Relaxed point defects in MgNi2B2O6 (Pnnm)

Each is one defect in a periodic cell, named by the atoms that it adds and removes. Nearby atoms may have rearranged, and its site needn't be the most stable one. Unless it was free, the lattice is the bulk crystal's, which may come from another functional.

One O vacancy (B24Mg12Ni24O71, net moment 2 μB), relaxed in r2SCAN+U:
131
Lattice="-4.5045 5.3785 8.302 -4.5045 5.3785 -8.302 4.5045 -21.5141 0" pbc="T T T"
O -3.135 -0.947 -7.159
O -1.363 -9.645 -7.138
Ni -0.045 -13.437 -6.762
Ni -4.469 2.742 -6.756
Ni -2.237 -5.389 -5.659
O -0.914 -12.348 -5.31
O -0.898 -6.992 -5.297
O -3.564 -3.83 -5.295
O -3.589 1.612 -5.315
B 0.222 -14.825 -4.188
B 0.212 -9.46 -4.165
Mg -2.243 -8.078 -4.153
Mg -2.251 -2.686 -4.176
B -4.699 -1.324 -4.177
O -3.369 -0.969 -4.165
O -5.62 6.343 -4.165
O 1.092 -17.138 -4.068
Mg -2.241 -13.458 -4.144
B -0.19 -12.081 -4.149
O -1.12 -9.796 -4.137
O -3.352 -6.362 -4.124
O -1.116 -4.419 -4.136
B -4.293 1.319 -4.149
B -4.721 4.049 -4.1
O 0.919 -14.535 -3.012
O -0.897 -12.36 -2.982
O -3.591 -9.153 -2.963
O -0.887 -7.015 -2.957
O -3.573 -3.782 -2.967
O -0.902 -1.605 -2.986
O -3.593 1.594 -2.98
O -5.471 3.761 -2.955
Ni 2.234 -16.134 -2.653
Ni -2.239 -10.785 -2.625
Ni -2.24 -5.37 -2.628
Ni -2.252 0.001 -2.632
Ni -6.766 5.369 -2.62
Ni 0.136 -8.126 -1.563
Ni 0.019 -13.453 -1.538
Ni -4.49 -2.68 -1.533
Ni -4.516 2.687 -1.522
O 1.334 -17.221 -1.159
O -3.146 -11.831 -1.176
O 1.36 -11.847 -1.158
O -3.21 -6.413 -1.152
O -3.136 -1.091 -1.158
O -5.844 1.084 -1.158
O -1.343 1.092 -1.164
O -5.856 6.461 -1.158
O -1.29 -9.686 -1.111
O -1.32 -4.335 -1.144
B -2.057 -8.892 -0.32
O 3.373 -17.839 0.001
B 2.039 -17.497 0.002
B 2.438 -14.75 -0.01
O 1.111 -14.412 -0.01
O -1.1 -12.466 -0.021
B -2.422 -12.082 -0.009
B 2.072 -12.127 0.002
Mg -4.459 -10.733 0.012
O 1.117 -9.08 0
O -3.38 -9.008 -0.041
O -1.456 -7.596 -0.003
B -2.629 -6.776 0.027
Mg -4.548 -5.322 -0.003
Mg 0.078 -5.281 0.035
B -2.041 -4.032 0.012
O -3.36 -3.655 0.004
O -5.606 -1.716 -0.001
O -1.094 -1.71 0.011
B -2.427 -1.368 0.007
Mg -4.489 0.001 0.004
B -6.554 1.355 0.01
B -2.051 1.369 0.003
O -3.377 1.72 0.006
O -5.647 3.657 -0.001
B -6.967 4.044 0.018
Mg -4.516 5.376 0.005
B -6.534 6.787 0.013
O -7.858 7.169 0.012
Mg 0.006 -10.782 0.056
O 1.339 -17.223 1.173
O 1.373 -11.861 1.176
O -3.103 -11.781 1.156
O -3.215 -6.405 1.189
O -1.327 -4.316 1.173
O -3.139 -1.091 1.173
O -5.843 1.084 1.174
O -1.333 1.096 1.165
O -5.825 6.513 1.176
Ni 0.027 -13.452 1.53
Ni -4.497 -2.68 1.523
Ni -4.506 2.688 1.528
Ni -0.077 -8.27 1.556
Ni -2.079 -10.704 2.523
Ni 2.249 -16.136 2.632
Ni -2.233 -0.004 2.637
Ni -6.739 5.407 2.633
Ni -2.231 -5.377 2.653
O 0.921 -14.552 3.003
O -0.86 -12.387 2.987
O -3.592 -9.128 2.951
O -0.911 -6.971 2.967
O -3.599 -3.79 2.97
O -0.907 -1.606 3.01
O -3.593 1.598 2.993
O -5.399 3.786 2.985
Mg -2.261 -13.407 4.125
O -1.102 -9.789 4.149
Mg -2.232 -8.088 4.115
Mg -2.246 -2.701 4.131
O 1.139 -17.109 4.161
B 0.205 -14.815 4.168
B -0.182 -12.081 4.152
B 0.224 -9.456 4.168
O -3.369 -6.354 4.151
O -1.117 -4.414 4.151
B -4.696 -1.335 4.171
O -3.373 -0.975 4.163
B -4.295 1.315 4.161
B -4.696 4.057 4.154
O -5.628 6.36 4.168
O -0.914 -12.34 5.312
O -0.891 -6.989 5.303
O -3.559 -3.816 5.292
O -3.587 1.599 5.327
Ni -2.223 -5.403 5.676
Ni -0.082 -13.433 6.753
Ni -4.486 2.714 6.78
O -1.357 -9.646 7.128
O -3.215 -1.111 7.146
